Relaxed structures from a DFT study of the reaction SnCl2(g) → SnCl2* (addition to dangling bonds; the Sn atom bridges the two sites) at the two atoms of one dimer (bare Ge and bare Ge) on otherwise H-covered Si(001)-2×1

They can include metastable forms, forms that only their symmetry keeps from distorting, and reference structures, such as a clean host or a free molecule. Many lattices were held, and may come from another functional. Learned potentials proposed many of the starting structures, and made any amorphous part.

A slab (2 Cl, 2 Ge, 46 H, 110 Si and 1 Sn atoms), relaxed in r2SCAN+rVV10 with the first 64 atoms held:
161
Lattice="15.3748 0 0 0 15.3748 0 0 0 27.5" pbc="T T F"
H 1.922 0.789 6
H 5.766 0.789 6
H 9.609 0.789 6
H 13.453 0.789 6
H 1.922 3.055 6
H 5.766 3.055 6
H 9.609 3.055 6
H 13.453 3.055 6
H 1.922 4.633 6
H 5.766 4.633 6
H 9.609 4.633 6
H 13.453 4.633 6
H 1.922 6.899 6
H 5.766 6.899 6
H 9.609 6.899 6
H 13.453 6.899 6
H 1.922 8.476 6
H 5.766 8.476 6
H 9.609 8.476 6
H 13.453 8.476 6
H 1.922 10.742 6
H 5.766 10.742 6
H 9.609 10.742 6
H 13.453 10.742 6
H 1.922 12.32 6
H 5.766 12.32 6
H 9.609 12.32 6
H 13.453 12.32 6
H 1.922 14.586 6
H 5.766 14.586 6
H 9.609 14.586 6
H 13.453 14.586 6
Si 1.922 1.922 6.968
Si 5.766 1.922 6.968
Si 9.609 1.922 6.968
Si 13.453 1.922 6.968
Si 1.922 5.766 6.968
Si 5.766 5.766 6.968
Si 9.609 5.766 6.968
Si 13.453 5.766 6.968
Si 1.922 9.609 6.968
Si 5.766 9.609 6.968
Si 9.609 9.609 6.968
Si 13.453 9.609 6.968
Si 1.922 13.453 6.968
Si 5.766 13.453 6.968
Si 9.609 13.453 6.968
Si 13.453 13.453 6.968
Si 0 1.922 8.327
Si 3.844 1.922 8.327
Si 7.687 1.922 8.327
Si 11.531 1.922 8.327
Si 0 5.766 8.327
Si 3.844 5.766 8.327
Si 7.687 5.766 8.327
Si 11.531 5.766 8.327
Si 0 9.609 8.327
Si 3.844 9.609 8.327
Si 7.687 9.609 8.327
Si 11.531 9.609 8.327
Si 0 13.453 8.327
Si 3.844 13.453 8.327
Si 7.687 13.453 8.327
Si 11.531 13.453 8.327
Si 3.876 0 9.683
Si 7.654 0 9.682
Si 11.565 0 9.682
Si 15.342 0 9.683
Si 3.872 3.841 9.678
Si 7.655 3.843 9.682
Si 11.564 3.844 9.683
Si 15.346 3.842 9.679
Si 3.877 7.687 9.685
Si 7.659 7.687 9.689
Si 11.561 7.687 9.69
Si 15.341 7.687 9.685
Si 3.872 11.533 9.678
Si 7.655 11.531 9.682
Si 11.563 11.531 9.684
Si 15.345 11.533 9.678
Si 1.922 0 10.955
Si 9.609 0 10.95
Si 1.922 3.842 10.955
Si 9.609 3.841 10.959
Si 1.922 7.687 10.956
Si 9.61 7.687 10.976
Si 1.921 11.533 10.955
Si 9.608 11.534 10.959
Si 5.765 0 11.123
Si 13.454 0 11.123
Si 5.76 3.834 11.111
Si 13.459 3.835 11.115
Si 5.768 7.687 11.127
Si 13.451 7.687 11.129
Si 5.76 11.541 11.111
Si 13.459 11.54 11.115
Si 1.922 1.921 12.27
Si 9.61 1.918 12.268
Si 1.923 5.764 12.267
Si 9.612 5.762 12.29
Si 1.922 9.611 12.267
Si 9.611 9.613 12.29
Si 1.922 13.454 12.27
Si 9.61 13.457 12.268
Si 5.764 1.921 12.524
Si 13.455 1.92 12.525
Si 5.749 5.75 12.511
Si 13.471 5.751 12.516
Si 5.749 9.625 12.511
Si 13.471 9.623 12.515
Si 5.764 13.454 12.524
Si 13.455 13.455 12.525
Si 7.77 5.691 13.746
Si 7.77 9.684 13.747
Si 0.111 1.921 13.764
Si 3.733 1.921 13.763
Si 7.798 1.911 13.759
Si 11.422 1.911 13.76
Si 11.449 5.696 13.753
Si 0.117 5.762 13.766
Si 3.731 5.761 13.763
Si 0.117 9.612 13.766
Si 3.73 9.614 13.763
Si 11.449 9.68 13.752
Si 0.111 13.454 13.764
Si 3.733 13.454 13.763
Si 7.798 13.464 13.759
Si 11.422 13.464 13.76
Ge 8.304 7.687 14.925
Ge 10.909 7.689 14.942
Si 0.719 0 14.983
Si 3.126 0 14.983
Si 8.406 0 14.985
Si 10.813 0 14.984
Si 0.719 3.84 14.985
Si 3.126 3.841 14.984
Si 8.407 3.811 15.001
Si 10.816 3.811 15.003
Si 0.724 7.687 14.981
Si 3.133 7.687 14.978
Si 0.718 11.535 14.985
Si 3.125 11.534 14.984
Si 8.407 11.564 15.001
Si 10.816 11.564 15.002
H 0.184 -0.001 16.376
H 3.663 0 16.375
H 7.867 0 16.376
H 11.353 0 16.375
H 0.181 3.842 16.377
H 3.664 3.844 16.376
H 7.853 3.825 16.384
H 11.363 3.816 16.388
H 0.189 7.687 16.374
H 3.678 7.688 16.368
H 0.18 11.532 16.377
H 3.663 11.532 16.376
H 7.854 11.551 16.384
H 11.365 11.559 16.388
Sn 9.585 7.688 17.22
Cl 9.586 5.788 18.615
Cl 9.579 9.582 18.623

A slab (2 Cl, 2 Ge, 46 H, 110 Si and 1 Sn atoms), relaxed in r2SCAN+rVV10 with the first 64 atoms held:
161
Lattice="15.3748 0 0 0 15.3748 0 0 0 27.5" pbc="T T F"
H 1.922 0.789 6
H 5.766 0.789 6
H 9.609 0.789 6
H 13.453 0.789 6
H 1.922 3.055 6
H 5.766 3.055 6
H 9.609 3.055 6
H 13.453 3.055 6
H 1.922 4.633 6
H 5.766 4.633 6
H 9.609 4.633 6
H 13.453 4.633 6
H 1.922 6.899 6
H 5.766 6.899 6
H 9.609 6.899 6
H 13.453 6.899 6
H 1.922 8.476 6
H 5.766 8.476 6
H 9.609 8.476 6
H 13.453 8.476 6
H 1.922 10.742 6
H 5.766 10.742 6
H 9.609 10.742 6
H 13.453 10.742 6
H 1.922 12.32 6
H 5.766 12.32 6
H 9.609 12.32 6
H 13.453 12.32 6
H 1.922 14.586 6
H 5.766 14.586 6
H 9.609 14.586 6
H 13.453 14.586 6
Si 1.922 1.922 6.968
Si 5.766 1.922 6.968
Si 9.609 1.922 6.968
Si 13.453 1.922 6.968
Si 1.922 5.766 6.968
Si 5.766 5.766 6.968
Si 9.609 5.766 6.968
Si 13.453 5.766 6.968
Si 1.922 9.609 6.968
Si 5.766 9.609 6.968
Si 9.609 9.609 6.968
Si 13.453 9.609 6.968
Si 1.922 13.453 6.968
Si 5.766 13.453 6.968
Si 9.609 13.453 6.968
Si 13.453 13.453 6.968
Si 0 1.922 8.327
Si 3.844 1.922 8.327
Si 7.687 1.922 8.327
Si 11.531 1.922 8.327
Si 0 5.766 8.327
Si 3.844 5.766 8.327
Si 7.687 5.766 8.327
Si 11.531 5.766 8.327
Si 0 9.609 8.327
Si 3.844 9.609 8.327
Si 7.687 9.609 8.327
Si 11.531 9.609 8.327
Si 0 13.453 8.327
Si 3.844 13.453 8.327
Si 7.687 13.453 8.327
Si 11.531 13.453 8.327
Si 3.876 0 9.681
Si 7.649 0 9.682
Si 11.564 0 9.679
Si 15.345 0 9.679
Si 3.879 3.844 9.683
Si 7.65 3.848 9.69
Si 11.565 3.843 9.678
Si 15.355 3.841 9.676
Si 3.878 7.687 9.689
Si 7.641 7.687 9.689
Si 11.556 7.687 9.684
Si 15.352 7.687 9.682
Si 3.88 11.531 9.683
Si 7.651 11.527 9.69
Si 11.565 11.532 9.678
Si 15.355 11.534 9.676
Si 9.607 0 10.945
Si 1.922 0 10.953
Si 1.927 3.846 10.958
Si 9.615 3.841 10.957
Si 1.926 7.687 10.966
Si 9.6 7.687 10.96
Si 1.927 11.529 10.958
Si 9.616 11.533 10.956
Si 5.761 0 11.126
Si 13.454 0 11.113
Si 13.461 3.826 11.099
Si 5.76 3.85 11.137
Si 5.759 7.687 11.149
Si 13.452 7.687 11.106
Si 5.76 11.524 11.137
Si 13.462 11.548 11.099
Si 1.923 1.921 12.266
Si 9.605 1.916 12.265
Si 1.936 5.763 12.279
Si 9.563 5.77 12.285
Si 1.936 9.612 12.279
Si 9.563 9.603 12.285
Si 1.923 13.454 12.266
Si 9.606 13.458 12.265
Si 5.757 1.922 12.528
Si 13.459 1.916 12.515
Si 13.484 5.749 12.48
Si 13.485 9.625 12.48
Si 5.758 13.453 12.527
Si 13.46 13.458 12.514
Si 5.745 5.763 12.557
Si 5.745 9.611 12.557
Si 11.426 1.907 13.745
Si 11.472 5.67 13.714
Si 0.107 5.755 13.748
Si 0.108 9.619 13.748
Si 11.472 9.705 13.714
Si 11.427 13.468 13.745
Si 0.109 1.919 13.755
Si 3.725 1.925 13.768
Si 7.794 1.916 13.758
Si 3.72 5.771 13.811
Si 7.768 5.757 13.806
Si 3.72 9.604 13.811
Si 7.768 9.617 13.807
Si 3.726 13.45 13.767
Si 0.109 13.456 13.756
Si 7.794 13.457 13.758
Ge 10.632 7.688 14.6
Si 0.715 0 14.977
Si 3.122 0 14.98
Si 8.404 -0.001 14.978
Si 10.812 0 14.978
Si 0.706 3.838 14.976
Si 3.111 3.835 15.002
Si 8.393 3.825 14.995
Si 10.794 3.807 14.975
Si 0.671 7.687 14.958
Si 3.07 7.687 15.02
Si 0.706 11.537 14.976
Si 3.112 11.54 15.002
Si 8.393 11.549 14.995
Si 10.795 11.568 14.975
Ge 8.237 7.687 15.177
H 0.101 7.687 16.338
H 0.172 -0.001 16.367
H 3.652 0 16.375
H 11.357 0.001 16.367
H 0.149 3.839 16.361
H 3.611 3.795 16.403
H 7.921 3.779 16.405
H 11.367 3.848 16.351
H 3.494 7.688 16.439
H 0.15 11.535 16.361
H 11.368 11.527 16.351
H 3.611 11.581 16.403
H 7.921 11.594 16.405
H 7.873 15.373 16.372
Cl 5.744 5.853 16.908
Cl 5.744 9.522 16.906
Sn 7.158 7.688 17.746

A slab (2 Cl, 2 Ge, 46 H, 110 Si and 1 Sn atoms), relaxed in r2SCAN+rVV10 with the first 64 atoms held:
161
Lattice="15.3748 0 0 0 15.3748 0 0 0 27.5" pbc="T T F"
H 1.922 0.789 6
H 5.766 0.789 6
H 9.609 0.789 6
H 13.453 0.789 6
H 1.922 3.055 6
H 5.766 3.055 6
H 9.609 3.055 6
H 13.453 3.055 6
H 1.922 4.633 6
H 5.766 4.633 6
H 9.609 4.633 6
H 13.453 4.633 6
H 1.922 6.899 6
H 5.766 6.899 6
H 9.609 6.899 6
H 13.453 6.899 6
H 1.922 8.476 6
H 5.766 8.476 6
H 9.609 8.476 6
H 13.453 8.476 6
H 1.922 10.742 6
H 5.766 10.742 6
H 9.609 10.742 6
H 13.453 10.742 6
H 1.922 12.32 6
H 5.766 12.32 6
H 9.609 12.32 6
H 13.453 12.32 6
H 1.922 14.586 6
H 5.766 14.586 6
H 9.609 14.586 6
H 13.453 14.586 6
Si 1.922 1.922 6.968
Si 5.766 1.922 6.968
Si 9.609 1.922 6.968
Si 13.453 1.922 6.968
Si 1.922 5.766 6.968
Si 5.766 5.766 6.968
Si 9.609 5.766 6.968
Si 13.453 5.766 6.968
Si 1.922 9.609 6.968
Si 5.766 9.609 6.968
Si 9.609 9.609 6.968
Si 13.453 9.609 6.968
Si 1.922 13.453 6.968
Si 5.766 13.453 6.968
Si 9.609 13.453 6.968
Si 13.453 13.453 6.968
Si 0 1.922 8.327
Si 3.844 1.922 8.327
Si 7.687 1.922 8.327
Si 11.531 1.922 8.327
Si 0 5.766 8.327
Si 3.844 5.766 8.327
Si 7.687 5.766 8.327
Si 11.531 5.766 8.327
Si 0 9.609 8.327
Si 3.844 9.609 8.327
Si 7.687 9.609 8.327
Si 11.531 9.609 8.327
Si 0 13.453 8.327
Si 3.844 13.453 8.327
Si 7.687 13.453 8.327
Si 11.531 13.453 8.327
Si 3.877 0 9.683
Si 7.652 0.001 9.681
Si 11.566 0 9.681
Si 15.344 0.001 9.681
Si 3.871 3.842 9.678
Si 7.652 3.843 9.68
Si 11.564 3.843 9.682
Si 15.343 3.843 9.68
Si 3.876 7.688 9.684
Si 7.659 7.689 9.687
Si 11.565 7.688 9.687
Si 15.341 7.688 9.684
Si 3.873 11.533 9.68
Si 7.656 11.53 9.685
Si 11.562 11.53 9.686
Si 15.342 11.531 9.681
Si 9.608 0.001 10.947
Si 1.922 -0.001 10.955
Si 1.92 3.844 10.955
Si 9.607 3.838 10.95
Si 1.921 7.688 10.956
Si 9.612 7.692 10.967
Si 1.921 11.532 10.955
Si 9.609 11.529 10.963
Si 5.766 -0.001 11.125
Si 13.456 0.001 11.118
Si 5.758 3.835 11.113
Si 13.456 3.842 11.118
Si 5.768 7.69 11.123
Si 13.453 7.689 11.129
Si 5.761 11.539 11.117
Si 13.455 11.532 11.122
Si 1.922 1.921 12.269
Si 9.611 1.919 12.266
Si 1.92 5.766 12.269
Si 9.626 5.76 12.267
Si 1.923 9.61 12.269
Si 9.636 9.61 12.296
Si 1.922 13.453 12.27
Si 9.607 13.459 12.263
Si 5.764 1.921 12.525
Si 13.456 1.921 12.52
Si 5.745 5.756 12.508
Si 13.459 5.759 12.518
Si 5.753 9.62 12.516
Si 13.458 9.615 12.528
Si 5.767 13.453 12.528
Si 13.457 13.457 12.517
Si 7.776 5.694 13.724
Si 11.423 13.464 13.743
Si 0.11 1.921 13.762
Si 3.733 1.921 13.763
Si 7.799 1.913 13.759
Si 11.425 1.916 13.756
Si 0.11 5.765 13.764
Si 3.728 5.764 13.766
Si 11.437 5.76 13.759
Si 0.113 9.612 13.763
Si 3.73 9.613 13.768
Si 11.449 9.631 13.797
Si 7.78 9.688 13.75
Si 0.11 13.453 13.762
Si 3.734 13.453 13.764
Si 7.802 13.456 13.765
Ge 8.502 7.682 14.819
Si 0.718 0 14.981
Si 3.125 0 14.982
Si 8.412 0 14.982
Si 10.818 -0.001 14.975
Si 0.718 3.843 14.981
Si 3.125 3.841 14.983
Si 8.421 3.822 14.985
Si 10.829 3.838 14.972
Si 0.717 7.689 14.982
Si 3.127 7.688 14.986
Si 0.716 11.533 14.984
Si 3.124 11.534 14.986
Si 8.436 11.561 15.01
Si 10.845 11.565 14.995
Ge 10.987 7.68 15.133
H 0.183 0.001 16.374
H 3.66 0.002 16.375
H 7.876 0.003 16.375
H 0.182 3.843 16.374
H 3.661 3.843 16.376
H 7.874 3.843 16.373
H 11.358 3.836 16.369
H 0.174 7.691 16.373
H 3.666 7.687 16.377
H 0.174 11.53 16.375
H 3.662 11.533 16.378
H 7.878 11.548 16.391
H 11.408 11.628 16.369
H 11.358 15.372 16.366
Cl 7.869 7.587 17.054
Sn 10.498 7.295 17.828
Cl 10.636 9.624 18.388

A slab (2 Cl, 2 Ge, 46 H, 110 Si and 1 Sn atoms), relaxed in r2SCAN+rVV10 with the first 64 atoms held:
161
Lattice="15.3748 0 0 0 15.3748 0 0 0 27.5" pbc="T T F"
H 1.922 0.789 6
H 5.766 0.789 6
H 9.609 0.789 6
H 13.453 0.789 6
H 1.922 3.055 6
H 5.766 3.055 6
H 9.609 3.055 6
H 13.453 3.055 6
H 1.922 4.633 6
H 5.766 4.633 6
H 9.609 4.633 6
H 13.453 4.633 6
H 1.922 6.899 6
H 5.766 6.899 6
H 9.609 6.899 6
H 13.453 6.899 6
H 1.922 8.476 6
H 5.766 8.476 6
H 9.609 8.476 6
H 13.453 8.476 6
H 1.922 10.742 6
H 5.766 10.742 6
H 9.609 10.742 6
H 13.453 10.742 6
H 1.922 12.32 6
H 5.766 12.32 6
H 9.609 12.32 6
H 13.453 12.32 6
H 1.922 14.586 6
H 5.766 14.586 6
H 9.609 14.586 6
H 13.453 14.586 6
Si 1.922 1.922 6.968
Si 5.766 1.922 6.968
Si 9.609 1.922 6.968
Si 13.453 1.922 6.968
Si 1.922 5.766 6.968
Si 5.766 5.766 6.968
Si 9.609 5.766 6.968
Si 13.453 5.766 6.968
Si 1.922 9.609 6.968
Si 5.766 9.609 6.968
Si 9.609 9.609 6.968
Si 13.453 9.609 6.968
Si 1.922 13.453 6.968
Si 5.766 13.453 6.968
Si 9.609 13.453 6.968
Si 13.453 13.453 6.968
Si 0 1.922 8.327
Si 3.844 1.922 8.327
Si 7.687 1.922 8.327
Si 11.531 1.922 8.327
Si 0 5.766 8.327
Si 3.844 5.766 8.327
Si 7.687 5.766 8.327
Si 11.531 5.766 8.327
Si 0 9.609 8.327
Si 3.844 9.609 8.327
Si 7.687 9.609 8.327
Si 11.531 9.609 8.327
Si 0 13.453 8.327
Si 3.844 13.453 8.327
Si 7.687 13.453 8.327
Si 11.531 13.453 8.327
Si 3.873 -0.001 9.68
Si 7.652 -0.001 9.681
Si 11.567 -0.001 9.68
Si 15.342 0 9.684
Si 3.876 3.844 9.682
Si 7.655 3.845 9.686
Si 11.564 3.846 9.684
Si 15.347 3.842 9.681
Si 3.877 7.686 9.684
Si 7.652 7.686 9.686
Si 11.561 7.685 9.687
Si 15.343 7.686 9.684
Si 3.876 11.532 9.68
Si 7.654 11.531 9.682
Si 11.567 11.532 9.679
Si 15.349 11.533 9.678
Si 9.612 11.537 10.949
Si 9.611 15.373 10.945
Si 1.921 0 10.956
Si 1.923 3.843 10.957
Si 9.61 3.845 10.962
Si 1.922 7.686 10.958
Si 9.607 7.683 10.965
Si 1.924 11.531 10.956
Si 13.453 0.002 11.125
Si 5.763 3.842 11.123
Si 13.458 3.835 11.117
Si 5.764 7.685 11.129
Si 13.452 7.684 11.123
Si 5.762 11.533 11.119
Si 13.46 11.542 11.112
Si 5.761 15.372 11.117
Si 1.92 1.921 12.27
Si 9.612 1.914 12.26
Si 1.922 5.764 12.272
Si 9.586 5.765 12.295
Si 1.923 9.609 12.269
Si 9.594 9.615 12.264
Si 1.921 13.453 12.269
Si 9.608 13.457 12.265
Si 5.76 1.916 12.515
Si 13.452 1.921 12.529
Si 5.76 5.761 12.53
Si 13.468 5.753 12.517
Si 5.757 9.615 12.518
Si 13.475 9.62 12.505
Si 5.761 13.453 12.521
Si 13.455 13.454 12.525
Si 7.795 1.907 13.737
Si 11.442 9.682 13.719
Si 0.11 1.921 13.765
Si 3.733 1.92 13.761
Si 11.416 1.916 13.763
Si 7.771 5.742 13.795
Si 11.442 5.686 13.751
Si 0.114 5.762 13.769
Si 3.73 5.763 13.768
Si 0.116 9.611 13.766
Si 3.732 9.61 13.765
Si 7.781 9.617 13.754
Si 0.111 13.454 13.764
Si 3.733 13.453 13.763
Si 7.793 13.459 13.755
Si 11.419 13.461 13.759
Ge 10.72 7.693 14.815
Si 0.719 0 14.983
Si 3.126 0 14.981
Si 8.4 0 14.975
Si 10.806 -0.001 14.982
Si 0.72 3.84 14.987
Si 3.127 3.839 14.985
Si 8.373 3.805 14.991
Si 10.781 3.811 15.007
Si 0.715 7.687 14.986
Si 3.125 7.687 14.984
Si 0.719 11.534 14.984
Si 3.126 11.532 14.982
Si 8.391 11.538 14.969
Si 10.799 11.551 14.984
Ge 8.233 7.696 15.126
H 0.184 -0.001 16.376
H 3.662 0.001 16.374
H 7.858 0.004 16.365
H 7.813 3.734 16.366
H 0.182 3.842 16.379
H 3.665 3.832 16.377
H 11.335 3.824 16.39
H 0.175 7.69 16.377
H 3.665 7.694 16.376
H 0.182 11.53 16.376
H 3.663 11.531 16.375
H 7.859 11.538 16.365
H 11.342 11.528 16.373
H 11.342 15.372 16.375
Cl 11.354 7.784 17.05
Sn 8.721 8.083 17.818
Cl 8.583 5.752 18.362
